Relaxed structures: Ia-3 Gd2O3(110) on P-4m2 CdZnTe2(112) [zincblende (110)]

2 cells of Gd2O3(110) on 3 of CdZnTe2(112), with [001] along [20-1]; the film is strained by +2.2% and +1.3% in the plane and −1.1% along its normal. The learned potential PET-MAD placed the film on the substrate, for up to three pairs of terminations. DFT then relaxed up to 6 Å on each side of the interface, with the rest of the substrate held and the rest of the film rigid, and the same atoms of each slab alone.

The interface (30 Cd, 80 Gd, 120 O, 60 Te and 30 Zn atoms), relaxed in r2SCAN+rVV10:
320
Lattice="6.2657 8.9427 0 -12.5314 8.9427 0 0 0 53.76" pbc="T T F"
Te -10.996 8.486 7.085
Te -4.73 8.486 7.085
Te 1.535 8.486 7.085
Te -4.942 4.248 7.248
Te 1.324 4.248 7.248
Te -4.942 13.191 7.248
Zn -3.578 6.335 7.937
Zn 2.688 6.335 7.937
Cd -9.852 10.868 7.899
Cd -3.586 10.868 7.899
Cd 2.679 10.868 7.899
Zn -3.578 15.277 7.937
Zn 0.023 4.149 9.529
Te -7.802 6.304 9.529
Te -1.536 6.304 9.529
Cd -6.178 8.62 9.49
Cd 0.087 8.62 9.49
Zn -6.243 13.092 9.529
Zn 0.023 13.092 9.529
Te -7.802 15.247 9.529
Cd -6.178 17.563 9.49
Te -1.519 1.997 9.727
Te -7.785 10.94 9.727
Te -1.519 10.94 9.727
Te -4.702 4.096 11.713
Te 1.564 4.096 11.713
Te -4.702 13.039 11.713
Cd -3.133 6.423 11.827
Cd 3.133 6.422 11.827
Zn -9.399 10.894 11.827
Zn -3.133 10.894 11.827
Zn 3.133 10.894 11.827
Cd -3.133 15.365 11.827
Te -10.965 8.753 11.92
Te -4.699 8.753 11.92
Te 1.566 8.753 11.92
Te -1.566 1.897 13.97
Te -7.832 10.84 13.97
Te -1.566 10.84 13.97
Cd 0 4.227 14.063
Zn -6.266 8.699 14.063
Zn 0 8.699 14.063
Cd -6.266 13.17 14.063
Cd 0 13.17 14.063
Zn -6.266 17.642 14.063
Te -7.832 6.558 14.155
Te -1.566 6.558 14.155
Te -7.832 15.5 14.155
Te -10.965 8.645 16.205
Te -4.699 8.645 16.205
Te 1.566 8.645 16.205
Zn -3.133 6.504 16.298
Zn 3.133 6.504 16.298
Cd -9.399 10.975 16.298
Cd -3.133 10.975 16.298
Cd 3.133 10.975 16.298
Zn -3.133 15.447 16.298
Te -4.699 4.362 16.391
Te 1.566 4.362 16.391
Te -4.699 13.305 16.391
Te -7.832 6.45 18.441
Te -1.566 6.45 18.441
Te -7.832 15.393 18.441
Zn 0 4.309 18.533
Cd -6.266 8.78 18.533
Cd 0 8.78 18.533
Zn -6.266 13.251 18.533
Zn 0 13.251 18.533
Cd -6.266 17.723 18.533
Te -1.566 2.167 18.626
Te -7.832 11.11 18.626
Te -1.566 11.11 18.626
Te -4.699 4.255 20.676
Te 1.566 4.255 20.676
Te -4.699 13.198 20.676
Cd -3.133 6.585 20.769
Cd 3.133 6.585 20.769
Zn -9.399 11.056 20.769
Zn -3.133 11.056 20.769
Zn 3.133 11.056 20.769
Cd -3.133 15.528 20.769
Te -10.965 8.915 20.861
Te -4.699 8.915 20.861
Te 1.566 8.915 20.861
Zn 6.108 8.925 22.838
Te -7.712 10.972 22.779
Te -1.699 2.111 22.945
Te -7.685 6.648 22.947
Te -1.538 10.983 22.93
Cd -0.009 4.361 22.969
Te -1.552 6.688 23.085
Te 4.664 6.725 23.119
Zn -6.161 8.833 23.088
Zn 0.026 8.839 23.105
Cd 0.13 13.246 23.12
Cd -6.231 13.341 23.061
Te -10.83 8.769 24.687
Zn -3.27 15.403 24.766
Cd -9.258 11.072 25.059
Te 1.763 4.498 25.181
Zn -3.118 6.568 25.222
Cd 2.864 11.145 25.245
Zn 3.134 6.788 25.319
Te -4.59 8.778 25.259
Cd -2.982 11.144 25.326
Te -4.755 13.35 25.442
Te 1.391 8.785 25.486
Te -4.837 4.588 25.613
Cd 5.906 8.585 26.367
Zn -0.331 4.339 26.624
Te -8.367 6.868 27.023
Te -1.363 2.089 27.181
Te -1.505 6.468 27.335
Te -7.79 10.989 27.35
Te -7.919 15.445 27.541
Zn -6.793 4.945 27.623
Cd -6.229 8.509 27.561
Zn -6.458 13.236 27.671
Te -1.618 11.435 27.779
Cd 0.287 9.357 28.223
O -5.226 8.349 29.504
O -6.64 5.427 29.564
O -6.225 12.898 29.588
Gd -2.88 8.29 29.669
O -3.455 3.788 29.848
Gd -6.2 17.261 29.843
O 1.469 10.228 29.907
O 2.582 5.279 29.96
Gd 0.603 6.147 29.981
O -0.61 8.152 29.963
Gd 3.722 10.638 30.047
Gd -5.548 10.693 30.003
Gd -2.606 15.161 29.99
Gd 0.683 12.424 30.143
O -0.187 1.431 30.248
O -10.238 7.936 30.213
O 4.061 8.443 30.205
Gd -8.697 12.37 30.197
O -3.343 10.196 30.409
O -7.585 10.345 30.539
Gd -5.661 6.862 31.296
O -0.442 4.877 31.36
O -3.298 7.043 31.394
O -3.482 13.765 31.379
Gd 3.674 6.767 31.493
O -6.475 15.912 31.543
O -10.055 11.316 31.645
Gd -2.748 4.765 31.674
O -7.896 7.109 31.736
Gd -9.052 9.238 31.697
Gd 0.409 9.258 31.709
O -0.616 11.324 31.685
Gd -5.788 13.728 31.715
O 1.395 7.128 31.808
Gd 0.228 2.701 31.976
O -5.091 4.733 31.992
O -5.234 11.538 32.038
Gd -2.862 11.604 32.015
O -8.039 13.48 31.999
O -2.146 2.585 32.074
O -5.31 7.926 33.341
Gd 0.167 6.033 33.411
O 1.512 10.355 33.428
Gd -2.904 14.976 33.398
O 4.087 7.896 33.454
O -0.675 8.268 33.532
O -7.935 10.35 33.507
Gd -2.95 7.85 33.575
O -10.043 8.225 33.571
Gd -9.169 12.261 33.622
Gd 0.227 12.296 33.617
Gd -6.047 16.776 33.612
O -0.113 1.165 33.679
O -2.046 5.653 33.745
O -3.264 10.111 33.714
O 1.112 3.955 33.783
Gd -5.674 10.194 33.819
Gd 3.772 10.165 33.839
O -2 12.889 33.803
O -5.109 14.566 33.758
O -5.191 4.786 35.155
O -8.155 6.781 35.242
O 1.243 6.781 35.242
Gd -8.764 9.091 35.241
Gd 0.635 9.091 35.241
O -8.324 13.729 35.155
O -1.912 2.848 35.374
O -5.044 11.791 35.374
Gd 0.412 2.527 35.471
Gd -5.855 6.998 35.47
Gd 3.544 6.998 35.47
Gd -2.721 11.469 35.471
O -9.796 11.147 35.568
O -0.398 11.147 35.568
Gd -2.947 4.903 35.699
O -3.554 7.213 35.698
Gd -6.08 13.845 35.699
O -6.687 16.156 35.698
O -6.517 9.207 35.785
O 2.881 9.207 35.785
Gd -9.203 12.746 37.114
Gd 0.196 12.746 37.114
O -0.271 1.114 37.172
O -9.672 8.359 37.184
O -0.274 8.359 37.184
O -3.404 10.057 37.172
O 0.955 3.865 37.283
Gd 0.602 6.154 37.344
Gd -5.652 10.646 37.342
Gd 3.747 10.646 37.342
O -2.178 12.807 37.283
Gd -2.531 15.097 37.344
O -1.659 5.731 37.404
O -4.791 14.674 37.404
O -3.813 3.645 37.512
O -6.438 6.058 37.505
O 2.961 6.058 37.505
O -6.946 12.588 37.512
Gd -2.51 7.962 37.572
Gd -5.643 16.905 37.572
O -6.694 9.337 38.899
O 2.705 9.337 38.899
Gd 0.619 2.356 38.984
Gd -2.514 11.299 38.984
O -9.549 11.489 38.984
O -0.151 11.489 38.984
O -3.792 6.857 39.125
O -6.925 15.799 39.125
Gd -2.72 4.759 39.216
Gd -8.989 9.234 39.215
Gd 0.409 9.234 39.215
Gd -5.853 13.702 39.216
O -1.649 2.663 39.308
O -4.782 11.605 39.308
O -8.426 6.978 39.446
O 0.972 6.978 39.446
Gd -6.063 7.169 39.446
Gd 3.335 7.169 39.446
O -11.281 9.127 39.532
O -1.882 9.127 39.532
O 0.995 3.466 40.927
O -1.629 5.876 40.918
Gd -6.067 10.5 40.86
Gd 3.332 10.5 40.86
O -2.138 12.409 40.927
O -4.762 14.819 40.918
O -3.785 3.791 41.027
O -6.918 12.733 41.027
O -6.4 5.661 41.149
O 2.999 5.661 41.149
Gd -2.924 7.818 41.089
Gd -9.177 12.312 41.087
Gd 0.221 12.311 41.087
Gd -6.056 16.76 41.089
O -8.302 10.105 41.248
O 1.096 10.105 41.248
Gd 0.63 5.721 41.317
O -5.173 8.409 41.259
O 4.225 8.409 41.259
Gd -2.503 14.664 41.317
O -11.438 9.234 42.587
O -2.04 9.234 42.587
O -1.867 2.32 42.664
Gd -2.488 4.622 42.679
O -5 11.262 42.664
Gd -5.62 13.565 42.679
O -8.185 7.334 42.836
O 1.214 7.334 42.836
Gd 0.408 2.528 42.884
Gd -5.864 7 42.9
Gd 3.534 7 42.9
Gd -2.724 11.471 42.884
O -3.543 6.654 42.979
O -6.676 15.597 42.979
Gd -9.246 9.37 43.101
Gd 0.153 9.37 43.101
O -0.234 4.749 43.232
O -9.845 11.662 43.159
O -0.447 11.661 43.159
O -3.367 13.692 43.232
O -3.468 3.832 44.545
Gd -2.972 8.219 44.547
O -6.6 12.774 44.545
Gd -6.105 17.162 44.547
O -6.546 5.574 44.611
O 2.852 5.574 44.611
O -5.289 8.339 44.642
O 4.11 8.339 44.642
Gd -5.671 10.591 44.76
Gd 3.727 10.591 44.76
O -0.188 1.563 44.859
Gd 0.637 6.198 44.864
O -10.079 8.126 44.945
O -0.68 8.126 44.945
O -7.953 10.203 44.851
O 1.446 10.203 44.851
O -3.32 10.506 44.859
Gd -2.496 15.14 44.864
Gd -8.865 12.399 45.135
Gd 0.533 12.399 45.135
O -0.413 4.79 46.209
O -3.327 6.874 46.215
O -3.545 13.733 46.209
O -6.46 15.817 46.215
Gd -5.612 6.711 46.274
Gd 3.786 6.711 46.274
Gd -2.801 4.704 46.421
Gd -9 9.215 46.417
Gd 0.398 9.215 46.417
Gd -5.934 13.646 46.421
O -10.214 11.133 46.509
O -0.816 11.132 46.509
Gd 0.111 2.773 46.59
O -7.715 7.46 46.554
O 1.684 7.46 46.554
Gd -3.022 11.716 46.59
O -2.061 2.531 46.73
O -5.194 11.474 46.73
O -4.962 4.683 46.803
O -8.095 13.626 46.803

The strained slab of Ia-3 Gd2O3(110) alone (80 Gd and 120 O atoms), relaxed in r2SCAN+rVV10:
200
Lattice="6.2657 8.9427 0 -12.5314 8.9427 0 0 0 30.24" pbc="T T F"
O -3.323 3.856 6.532
O -6.456 12.798 6.532
O -6.721 5.411 6.605
O 2.677 5.411 6.605
Gd -2.961 8.381 6.607
Gd -6.094 17.324 6.607
O -5.198 8.394 6.686
O 4.201 8.394 6.686
Gd 0.644 6.205 6.812
O -10.136 7.979 6.803
O -0.738 7.979 6.803
Gd -5.662 10.664 6.81
Gd 3.736 10.664 6.81
Gd -2.489 15.148 6.812
O -0.144 1.509 6.907
O -3.276 10.451 6.907
O -7.803 10.336 6.967
O 1.596 10.336 6.967
Gd -8.645 12.477 6.974
Gd 0.754 12.477 6.974
O -0.376 4.862 8.146
O -3.509 13.804 8.146
Gd -5.669 6.842 8.178
Gd 3.73 6.842 8.178
O -3.28 7.033 8.292
O -6.413 15.976 8.292
Gd -9.042 9.276 8.412
Gd 0.357 9.276 8.412
O -10.049 11.348 8.444
O -0.65 11.349 8.444
Gd -2.689 4.774 8.472
Gd -5.822 13.716 8.472
O -7.946 7.152 8.578
O 1.453 7.152 8.577
O -2.128 2.549 8.813
Gd 0.254 2.697 8.756
O -4.963 4.635 8.816
O -5.261 11.492 8.813
Gd -2.879 11.639 8.756
O -8.096 13.578 8.816
Gd 0.194 6.043 10.195
O -5.309 7.918 10.199
O 4.09 7.918 10.199
O -7.916 10.34 10.229
O 1.483 10.34 10.229
Gd -2.939 14.986 10.195
O -10.064 8.245 10.339
O -0.666 8.245 10.339
O -0.121 1.167 10.446
Gd -2.919 7.838 10.404
O -3.254 10.11 10.446
Gd -9.177 12.263 10.402
Gd 0.221 12.263 10.402
Gd -6.052 16.781 10.404
O -2.002 5.622 10.547
O -5.135 14.565 10.547
O 1.108 3.945 10.571
Gd -5.66 10.169 10.617
Gd 3.739 10.169 10.617
O -2.024 12.887 10.571
O -5.197 4.777 11.937
O -8.329 13.719 11.937
O -8.16 6.771 12.024
O 1.238 6.771 12.024
Gd -8.768 9.082 12.023
Gd 0.63 9.082 12.023
O -1.917 2.838 12.156
O -5.049 11.781 12.156
Gd 0.407 2.517 12.253
Gd -5.86 6.988 12.252
Gd 3.539 6.988 12.252
O -9.801 11.137 12.35
O -0.403 11.137 12.35
Gd -2.726 11.46 12.253
Gd -2.952 4.893 12.481
O -3.559 7.203 12.48
Gd -6.085 13.835 12.481
O -6.692 16.146 12.48
O -6.522 9.197 12.567
O 2.876 9.197 12.567
Gd -9.208 12.736 13.896
Gd 0.191 12.736 13.896
O -0.276 1.104 13.954
O -9.677 8.35 13.966
O -0.279 8.35 13.966
O -3.409 10.047 13.954
O 0.949 3.855 14.065
Gd 0.597 6.145 14.126
Gd -5.657 10.637 14.124
Gd 3.742 10.637 14.124
O -2.183 12.798 14.065
Gd -2.536 15.087 14.126
O -1.664 5.722 14.186
O -4.796 14.665 14.186
O -3.818 3.636 14.294
O -6.443 6.048 14.287
O 2.956 6.048 14.287
O -6.951 12.578 14.294
Gd -2.515 7.952 14.354
Gd -5.648 16.895 14.354
O -6.699 9.328 15.681
O 2.7 9.328 15.681
Gd 0.614 2.346 15.766
Gd -2.519 11.289 15.766
O -9.554 11.479 15.766
O -0.156 11.479 15.766
O -3.797 6.847 15.907
O -6.93 15.79 15.907
Gd -2.725 4.75 15.998
Gd -8.994 9.224 15.997
Gd 0.404 9.224 15.997
Gd -5.858 13.692 15.998
O -1.654 2.653 16.09
O -4.787 11.596 16.09
O -8.431 6.969 16.228
O 0.967 6.969 16.228
Gd -6.068 7.159 16.228
Gd 3.33 7.159 16.228
O -11.286 9.118 16.314
O -1.887 9.118 16.314
Gd -6.072 10.491 17.642
Gd 3.327 10.491 17.642
O 0.99 3.456 17.709
O -1.634 5.866 17.7
O -2.143 12.399 17.709
O -4.767 14.809 17.7
O -3.79 3.781 17.809
O -6.923 12.724 17.809
O -6.404 5.651 17.93
O 2.994 5.651 17.93
Gd -2.929 7.808 17.871
Gd -9.182 12.302 17.869
Gd 0.216 12.302 17.869
Gd -6.062 16.751 17.871
O -5.178 8.399 18.041
O 4.22 8.399 18.041
O -8.307 10.095 18.029
O 1.091 10.095 18.029
Gd 0.625 5.711 18.099
Gd -2.508 14.654 18.099
O -1.872 2.31 19.446
O -11.444 9.224 19.369
O -2.045 9.224 19.369
O -5.005 11.253 19.446
Gd -2.493 4.612 19.461
Gd -5.625 13.555 19.461
O -8.19 7.324 19.618
O 1.208 7.324 19.618
Gd 0.403 2.518 19.666
Gd -5.869 6.99 19.682
Gd 3.53 6.99 19.682
Gd -2.729 11.461 19.666
O -3.548 6.644 19.761
O -6.681 15.587 19.761
Gd -9.251 9.361 19.883
Gd 0.148 9.36 19.883
O -9.85 11.652 19.941
O -0.452 11.652 19.941
O -0.239 4.739 20.014
O -3.372 13.682 20.014
O -3.473 3.822 21.327
Gd -2.977 8.209 21.329
O -6.605 12.764 21.327
Gd -6.11 17.152 21.329
O -6.551 5.564 21.393
O 2.847 5.564 21.393
O -5.294 8.329 21.424
O 4.105 8.329 21.424
Gd -5.676 10.582 21.542
Gd 3.722 10.582 21.542
O -0.193 1.553 21.641
Gd 0.632 6.188 21.646
O -7.958 10.193 21.633
O 1.441 10.193 21.633
O -3.325 10.496 21.641
Gd -2.501 15.131 21.646
O -10.084 8.117 21.727
O -0.685 8.117 21.727
Gd -8.87 12.389 21.916
Gd 0.528 12.389 21.916
O -0.417 4.78 22.991
O -3.332 6.864 22.997
O -3.55 13.723 22.991
O -6.465 15.807 22.997
Gd -5.617 6.701 23.056
Gd 3.781 6.701 23.056
Gd -2.806 4.694 23.203
Gd -9.005 9.205 23.199
Gd 0.393 9.205 23.199
Gd -5.939 13.637 23.203
O -7.72 7.45 23.336
O 1.679 7.45 23.336
O -10.219 11.123 23.291
O -0.821 11.123 23.291
Gd 0.106 2.764 23.372
Gd -3.027 11.706 23.372
O -2.066 2.522 23.512
O -5.199 11.464 23.512
O -4.967 4.673 23.585
O -8.1 13.616 23.585

The interface (30 Cd, 80 Gd, 120 O, 60 Te and 30 Zn atoms), relaxed in r2SCAN+rVV10:
320
Lattice="6.2657 8.9427 0 -12.5314 8.9427 0 0 0 53.76" pbc="T T F"
Te -10.996 8.486 7.032
Te -4.73 8.486 7.032
Te 1.535 8.486 7.032
Te -4.942 4.248 7.195
Te 1.324 4.248 7.195
Te -4.942 13.191 7.195
Cd -9.852 10.868 7.846
Cd -3.586 10.868 7.846
Cd 2.679 10.868 7.846
Zn -3.578 6.335 7.884
Zn 2.688 6.335 7.884
Zn -3.578 15.277 7.884
Cd -6.178 8.62 9.437
Cd 0.087 8.62 9.437
Cd -6.178 17.563 9.437
Zn 0.023 4.149 9.476
Te -7.802 6.304 9.476
Te -1.536 6.304 9.476
Zn -6.243 13.092 9.476
Zn 0.023 13.092 9.476
Te -7.802 15.247 9.476
Te -1.519 1.997 9.673
Te -7.785 10.94 9.673
Te -1.519 10.94 9.673
Te -4.702 4.096 11.66
Te 1.564 4.096 11.66
Te -4.702 13.039 11.66
Cd -3.133 6.423 11.774
Cd 3.133 6.422 11.774
Zn -9.399 10.894 11.774
Zn -3.133 10.894 11.774
Zn 3.133 10.894 11.774
Cd -3.133 15.365 11.774
Te -10.965 8.753 11.867
Te -4.699 8.753 11.867
Te 1.566 8.753 11.867
Te -1.566 1.897 13.917
Te -7.832 10.84 13.917
Te -1.566 10.84 13.917
Cd 0 4.227 14.009
Zn -6.266 8.699 14.009
Zn 0 8.699 14.009
Cd -6.266 13.17 14.009
Cd 0 13.17 14.009
Zn -6.266 17.642 14.009
Te -7.832 6.558 14.102
Te -1.566 6.558 14.102
Te -7.832 15.5 14.102
Zn -3.133 6.504 16.245
Zn 3.133 6.504 16.245
Te -10.965 8.645 16.152
Te -4.699 8.645 16.152
Te 1.566 8.645 16.152
Cd -9.399 10.975 16.245
Cd -3.133 10.975 16.245
Cd 3.133 10.975 16.245
Zn -3.133 15.447 16.245
Te -4.699 4.362 16.337
Te 1.566 4.362 16.337
Te -4.699 13.305 16.337
Te -7.832 6.45 18.387
Te -1.566 6.45 18.387
Te -7.832 15.393 18.387
Zn 0 4.309 18.48
Cd -6.266 8.78 18.48
Cd 0 8.78 18.48
Zn -6.266 13.251 18.48
Zn 0 13.251 18.48
Cd -6.266 17.723 18.48
Te -1.566 2.167 18.573
Te -7.832 11.11 18.573
Te -1.566 11.11 18.573
Te -4.699 4.255 20.623
Te 1.566 4.255 20.623
Te -4.699 13.198 20.623
Cd -3.133 6.585 20.715
Cd 3.133 6.585 20.715
Zn -9.399 11.056 20.715
Zn -3.133 11.056 20.715
Zn 3.133 11.056 20.715
Cd -3.133 15.528 20.715
Te -10.965 8.915 20.808
Te -4.699 8.915 20.808
Te 1.566 8.915 20.808
Te -1.517 2.025 22.788
Cd -0.141 13.428 22.837
Cd 0.026 4.359 22.947
Te -1.437 6.76 22.888
Zn -6.348 8.88 22.869
Te -7.877 11.035 22.892
Te -1.609 11.045 22.855
Zn 0.029 8.948 22.969
Te -7.784 15.622 23.025
Cd -6.182 13.306 23.057
Zn -6.204 17.77 23.076
Te -7.99 6.793 23.158
Te -4.518 4.676 24.906
Zn -3.028 6.828 24.936
Te -4.629 8.927 24.912
Cd 3.012 11.033 24.944
Te 1.531 8.699 25.138
Zn 3.2 6.661 25.158
Cd -9.514 10.987 25.19
Cd -3.156 11.317 25.243
Te 1.575 4.468 25.281
Zn -3.29 15.717 25.406
Te -11.242 8.825 25.493
Te -4.817 13.531 25.551
Zn -0.652 4.41 26.584
Zn -6.431 4.75 26.579
Cd -6.742 8.897 26.602
Te -1.057 11.361 27.033
Te -1.693 6.721 27.166
Te -2.152 2.497 27.425
Te 4.387 6.625 27.474
Te -7.915 6.593 27.571
Cd 0.117 8.837 27.646
Te -7.963 11.169 27.558
Zn -6.529 13.307 27.71
Cd -0.299 0.564 28.114
O -5.839 13.26 29.525
O 0.375 2.087 29.643
O 0.71 9.315 29.693
O -2.85 11.161 29.822
O -2.737 4.255 29.939
Gd -3.201 6.412 29.969
Gd -3.448 13.27 30.025
Gd -6.286 15.461 29.98
Gd -0.433 4.296 30.069
O 5.207 8.545 30.075
Gd -6.682 8.779 30.126
Gd 2.876 8.778 30.053
O -4.435 8.33 30.184
O -8.794 9.339 30.169
Gd -0.699 11.244 30.228
Gd -10.005 11.208 30.263
O 1.754 4.46 30.408
O -1.278 13.422 30.365
O -1.107 6.502 30.485
O -4.227 15.46 30.47
Gd -3.727 10.032 31.482
Gd -0.523 1.171 31.626
O 2.143 7.469 31.595
O -7.3 7.42 31.693
O 3.333 10.114 31.703
O -6.096 10.179 31.727
O -7.312 14.68 31.698
O -4.228 5.702 31.784
Gd -9.543 8.034 31.814
Gd -0.136 8.003 31.777
Gd -6.454 12.475 31.79
Gd -3.356 3.504 31.876
O -1.403 9.897 31.926
O 0.683 12.017 31.944
O -8.681 12.085 31.947
O -0.935 3.376 32.014
O -10.84 10 32.028
O -4.148 12.41 31.95
Gd -6.448 5.292 32.091
Gd 2.93 5.283 32.052
O -1.167 6.735 33.41
Gd -6.404 8.668 33.518
Gd 2.982 8.659 33.509
O 5.343 8.838 33.483
O -4.051 8.863 33.494
O -4.356 15.64 33.453
O 1.694 4.218 33.659
Gd -3.498 6.615 33.749
Gd -9.735 11.075 33.742
Gd -0.373 11.055 33.722
O -1.458 13.135 33.659
O -8.677 8.983 33.823
O 0.723 8.969 33.788
Gd -6.633 15.528 33.769
O -6.1 13.26 33.913
Gd -3.715 13.482 33.94
O -2.911 4.369 33.974
Gd -0.567 4.556 33.959
O 3.567 6.526 34.031
O -5.816 6.533 34.068
Gd -9.974 7.874 35.367
Gd -0.575 7.874 35.367
O -6.045 9.782 35.433
O 3.354 9.782 35.433
O -8.668 12.192 35.425
O 0.73 12.192 35.425
O -10.824 10.107 35.533
O -1.426 10.106 35.533
Gd -0.553 0.742 35.594
Gd -6.83 5.191 35.596
Gd 2.568 5.191 35.596
Gd -3.685 9.685 35.594
O -0.908 3.034 35.655
O -4.041 11.977 35.655
Gd -3.277 3.094 35.823
O 0.318 5.782 35.766
O -2.811 7.478 35.754
Gd -6.41 12.037 35.823
O -2.815 14.725 35.766
O -5.943 16.421 35.754
O -5.965 6.631 37.153
O 3.433 6.631 37.153
O -8.929 8.626 37.24
O 0.469 8.626 37.24
Gd -9.537 10.936 37.238
Gd -0.139 10.936 37.238
O -2.685 4.693 37.371
O -5.818 13.635 37.371
Gd -0.362 4.371 37.468
Gd -6.629 8.842 37.467
Gd 2.77 8.842 37.467
Gd -3.495 13.314 37.468
O 1.961 4.049 37.565
O -1.172 12.991 37.565
Gd -3.721 6.747 37.696
O -4.328 9.058 37.695
O 5.07 9.058 37.695
Gd -6.854 15.69 37.696
O -7.291 11.051 37.782
O 2.107 11.051 37.782
Gd -6.844 5.648 39.111
Gd 2.555 5.648 39.111
O -1.045 2.958 39.169
O -10.446 10.204 39.181
O -1.048 10.204 39.181
O -4.178 11.901 39.169
Gd -3.293 3.548 39.34
O 0.181 5.709 39.28
Gd -9.57 7.999 39.341
Gd -0.172 7.999 39.341
Gd -6.426 12.491 39.34
O -2.952 14.652 39.28
O -2.433 7.576 39.401
O -5.565 16.519 39.401
O -4.587 5.49 39.509
O -7.212 7.902 39.502
O 2.187 7.902 39.502
O -7.72 14.432 39.509
Gd -0.151 0.864 39.569
Gd -3.284 9.807 39.569
O -7.468 11.182 40.896
O 1.931 11.182 40.896
Gd -0.155 4.2 40.982
O 2.208 4.39 40.982
Gd -3.288 13.143 40.982
O -0.925 13.333 40.982
O -4.566 8.701 41.122
O 4.832 8.701 41.122
Gd -3.494 6.604 41.214
Gd -9.763 11.078 41.213
Gd -0.364 11.078 41.213
Gd -6.627 15.546 41.214
O -2.423 4.507 41.305
O -5.556 13.45 41.305
O -9.2 8.823 41.443
O 0.198 8.823 41.443
Gd -6.837 9.014 41.443
Gd 2.561 9.014 41.443
O 0.476 2.029 41.529
O -2.656 10.972 41.529
Gd -3.718 3.383 42.804
Gd -6.851 12.326 42.804
O 0.207 5.359 42.863
O -2.385 7.728 42.852
O -2.926 14.302 42.863
O -5.518 16.671 42.852
Gd -0.59 0.721 43.025
Gd -6.815 5.221 43.01
Gd 2.584 5.22 43.01
O -4.587 5.646 42.968
Gd -3.723 9.664 43.025
O -7.72 14.589 42.968
O -7.173 7.482 43.086
O 2.225 7.482 43.086
Gd -9.521 7.559 43.218
Gd -0.123 7.559 43.218
O -5.947 10.237 43.186
O 3.451 10.237 43.186
O -9.08 11.925 43.22
O 0.319 11.925 43.22
O 0.262 2.214 44.567
O -2.62 4.226 44.559
O -2.871 11.157 44.567
O -5.753 13.169 44.559
Gd -3.272 6.522 44.652
Gd -6.405 15.464 44.652
O -8.908 9.17 44.789
O 0.491 9.17 44.789
Gd -0.363 4.412 44.924
Gd -3.496 13.354 44.924
O -4.288 8.534 44.952
O 5.111 8.534 44.952
Gd -6.562 8.823 44.98
Gd 2.837 8.823 44.98
O 1.929 4.593 45.085
O -1.204 13.535 45.085
O -1.029 6.639 45.248
Gd -9.966 11.217 45.209
Gd -0.567 11.217 45.209
O -4.161 15.582 45.248
Gd -0.584 1.347 46.387
Gd -3.717 10.289 46.387
O -5.997 10.359 46.379
O 3.401 10.359 46.379
Gd -3.272 3.534 46.527
O -4.224 5.724 46.455
Gd -9.526 8.091 46.527
Gd -0.128 8.091 46.527
Gd -6.405 12.477 46.527
O -7.357 14.667 46.455
O -7.417 7.324 46.556
O 1.981 7.324 46.556
Gd -6.277 5.369 46.704
Gd 3.122 5.369 46.704
O -10.964 9.717 46.742
O -1.566 9.717 46.742
O -8.683 12.214 46.666
O 0.715 12.214 46.666
O -1.023 3.495 46.815
O -4.156 12.438 46.815
